Relaxed point defects in TeBi2Ca7I6 (P-31m)

Each is one defect in a periodic cell, named by the atoms that it adds and removes. Nearby atoms may have rearranged, and its site needn't be the most stable one. Unless it was free, the lattice is the bulk crystal's, which may come from another functional.

One interstitial H atom (Bi6Ca21HI18Te3, charge +1), relaxed in r2SCAN:
49
Lattice="7.969 0 -11.1006 -3.9845 6.9014 -11.1006 3.9845 6.9014 11.1006" pbc="T T T"
I 5.209 9.105 -18.556
Ca 3.972 6.875 -16.688
I 2.638 4.688 -14.845
I 6.514 6.828 -14.827
I 2.69 9.051 -14.819
Ca 5.19 4.541 -12.887
Ca 1.26 6.875 -12.797
Ca 5.298 9.153 -12.823
Bi 7.91 4.827 -11.141
Te 3.964 6.852 -11.086
Bi 7.951 9.017 -11.124
Bi 3.981 11.438 -11.118
Te 7.947 13.741 -11.127
Ca 6.569 2.246 -9.399
Ca 2.597 4.522 -9.412
Ca -1.324 6.856 -9.424
Ca 2.578 9.197 -9.424
Ca 6.615 11.398 -9.439
Ca 6.535 6.961 -9.216
I 5.243 4.635 -7.394
I 1.413 6.863 -7.41
I 5.182 9.14 -7.361
I 9.211 11.556 -7.432
I 5.409 13.746 -7.432
Ca 3.96 6.854 -5.573
I 2.737 9.133 -3.774
I 2.696 4.641 -3.734
I 6.51 6.86 -3.737
Ca 1.46 6.952 -1.867
Ca 1.338 2.256 -1.76
Ca 5.341 4.525 -1.726
Ca 9.245 6.835 -1.729
Ca 5.339 9.203 -1.727
Ca 1.318 11.4 -1.712
Bi 3.92 2.29 -0.023
Te 4 6.867 -0.039
Bi 7.98 9.169 -0.027
Bi 3.954 11.452 -0.022
H 0.331 2.999 0.272
Ca 2.672 4.582 1.701
Ca 6.678 6.851 1.672
Ca 2.638 9.175 1.685
I 5.234 4.666 3.681
I 1.411 6.862 3.699
I 5.245 9.043 3.678
Ca 3.961 6.859 5.544
I 2.704 4.638 7.383
I 6.501 6.853 7.383
I 2.705 9.086 7.403

One interstitial H atom (Bi6Ca21HI18Te3, charge -1), relaxed in r2SCAN:
49
Lattice="7.969 0 -11.1006 -3.9845 6.9014 -11.1006 3.9845 6.9014 11.1006" pbc="T T T"
H 3.951 6.888 -19.374
Ca 3.972 6.897 -17.09
I 2.736 4.738 -14.835
I 6.487 6.903 -14.834
I 2.735 9.068 -14.835
Ca 5.331 4.576 -12.81
Ca 1.306 6.903 -12.813
Ca 5.331 9.229 -12.807
Bi 4.053 2.304 -11.053
Bi 7.935 4.542 -11.06
Bi -0.027 4.664 -11.059
Te 3.985 6.902 -11.105
Bi -0.027 9.141 -11.06
Bi 7.934 9.268 -11.056
Bi 4.056 11.502 -11.05
Ca 2.644 4.583 -9.402
Ca 6.663 6.903 -9.408
Ca 2.643 9.223 -9.401
Ca 6.782 2.042 -9.328
Ca -1.618 6.901 -9.332
Ca 6.788 11.771 -9.322
I 5.258 4.699 -7.395
I 1.443 6.902 -7.39
I 5.256 9.101 -7.394
Ca 3.989 6.902 -5.577
I 2.733 4.73 -3.667
I 6.509 6.902 -3.676
I 2.732 9.085 -3.675
Ca 1.388 2.393 -1.756
Ca 1.386 11.416 -1.753
Ca 9.199 6.902 -1.747
Ca 5.374 4.513 -1.637
Ca 1.227 6.907 -1.638
Ca 5.37 9.29 -1.64
Te 3.986 6.903 -0.031
Ca 2.641 4.577 1.666
Ca 6.665 6.903 1.674
Ca 2.641 9.229 1.668
I 5.246 4.705 3.679
I 1.446 6.9 3.678
I 5.246 9.097 3.678
I 1.45 2.48 3.86
I 9.05 6.904 3.885
I 1.456 11.314 3.874
Ca 3.982 6.903 5.533
I 2.708 4.694 7.364
I 6.537 6.904 7.356
I 2.708 9.112 7.361
Te 3.992 6.908 10.79

One interstitial H atom (Bi16Ca56HI48Te8, atomic moments summing to 0.5 μB), relaxed in r2SCAN:
129
Lattice="0 -13.8027 -11.1006 0 -13.8027 11.1006 -15.938 0 -11.1006" pbc="T T T"
I -14.668 -15.998 -18.509
I -14.642 -11.591 -18.406
Ca -7.989 -13.8 -16.649
I -13.178 -18.434 -14.846
I -9.249 -16.007 -14.796
I -13.398 -13.81 -14.798
I -5.431 -13.804 -14.802
I -9.235 -11.599 -14.786
I -13.22 -9.118 -14.797
Ca -14.544 -20.608 -12.886
Ca -10.6 -18.385 -12.779
Ca -14.594 -16.124 -12.784
Ca -6.634 -16.135 -12.789
Ca -10.655 -13.805 -12.786
Ca -2.703 -13.816 -12.799
Ca -14.592 -11.483 -12.791
Ca -6.608 -11.486 -12.771
Ca -10.606 -9.231 -12.786
Ca -14.636 -6.913 -12.791
Te -11.965 -20.724 -11.103
Bi -15.932 -18.429 -11.099
Bi -7.971 -18.413 -11.092
Bi -11.954 -16.111 -11.096
Bi -3.996 -16.112 -11.101
Te -7.962 -13.807 -11.091
Bi -11.953 -11.506 -11.096
Bi -3.94 -11.498 -11.083
Bi -7.959 -9.207 -11.092
Te -11.953 -6.904 -11.097
H -15.033 -24.656 -10.413
Ca -13.41 -23.139 -9.476
Ca -1.172 -11.443 -9.484
Ca -9.278 -20.722 -9.406
Ca -13.285 -18.392 -9.402
Ca -5.331 -18.383 -9.408
Ca -9.311 -16.135 -9.403
Ca -1.36 -16.145 -9.4
Ca -13.251 -13.808 -9.407
Ca -5.262 -13.803 -9.403
Ca -9.312 -11.482 -9.405
Ca -13.297 -9.232 -9.406
Ca -5.319 -9.237 -9.398
Ca -9.268 -6.902 -9.408
Ca -13.298 -4.569 -9.411
I -10.748 -22.929 -7.44
I -14.52 -20.721 -7.421
I -6.53 -20.708 -7.404
I -10.678 -18.512 -7.393
I -2.714 -18.505 -7.396
I -14.666 -16.012 -7.396
I -6.69 -16.01 -7.4
I -10.513 -13.808 -7.396
I -2.507 -13.756 -7.436
I -14.669 -11.606 -7.403
I -6.692 -11.603 -7.402
I -10.678 -9.11 -7.402
I -2.698 -9.083 -7.395
I -14.496 -6.9 -7.399
I -6.525 -6.904 -7.4
I -10.678 -4.694 -7.405
Ca -11.963 -20.726 -5.564
Ca -3.985 -20.708 -5.558
Ca -7.964 -13.807 -5.552
Ca -11.941 -6.9 -5.562
Ca -0.014 -13.813 -5.541
Ca -3.991 -6.902 -5.537
I -5.322 -22.899 -3.728
I -9.416 -20.705 -3.703
I -1.456 -20.71 -3.717
I -13.226 -18.512 -3.711
I -5.253 -18.511 -3.698
I -9.238 -16.015 -3.706
I -1.275 -16.016 -3.692
I -13.426 -13.769 -3.669
I -5.42 -13.807 -3.701
I -9.231 -11.602 -3.707
I -1.279 -11.606 -3.688
I -13.22 -9.081 -3.706
I -5.255 -9.111 -3.701
I -9.4 -6.895 -3.704
I -1.441 -6.903 -3.698
I -5.262 -4.698 -3.695
Ca -2.753 -23.039 -1.756
Ca -6.685 -20.695 -1.68
Ca -10.62 -18.372 -1.686
Ca -2.641 -18.392 -1.688
Ca -14.59 -16.149 -1.713
Ca -6.624 -16.132 -1.691
Ca -10.661 -13.816 -1.713
Ca -2.687 -13.806 -1.685
Ca -6.623 -11.481 -1.692
Ca -10.6 -9.223 -1.706
Ca -2.64 -9.233 -1.687
Ca -6.667 -6.904 -1.688
Ca -2.644 -4.579 -1.688
Ca -14.639 -11.454 -1.545
Bi -0.118 -22.746 -0.105
Te -3.992 -20.702 0.015
Bi -7.979 -18.399 0.001
Bi -11.964 -16.094 0.002
Bi -3.979 -16.112 0.004
Te -7.972 -13.804 -0.003
Te 0.001 -13.806 0.001
Bi -11.903 -11.509 -0.039
Bi -3.984 -11.507 0.002
Bi -7.963 -9.205 -0.002
Bi 0.001 -9.212 0.003
Te -3.985 -6.907 0.003
Bi -0.002 -4.614 0
Te -0.032 -0.07 -0.029
Ca -5.351 -18.368 1.693
Ca -9.326 -16.122 1.687
Ca -1.336 -16.125 1.688
Ca -13.287 -13.759 1.666
Ca -5.283 -13.805 1.69
Ca -9.313 -11.473 1.692
Ca -1.344 -11.484 1.693
Ca -5.327 -9.235 1.692
Ca -1.301 -6.913 1.694
Ca -1.36 -20.61 1.791
I -2.756 -18.439 3.742
I -6.713 -16.001 3.697
I -10.521 -13.797 3.693
I -2.54 -13.806 3.705
I -6.706 -11.604 3.697
I -2.714 -9.121 3.71
Ca 0.001 -13.799 5.566
I -1.284 -16.02 7.391
I -1.275 -11.593 7.427
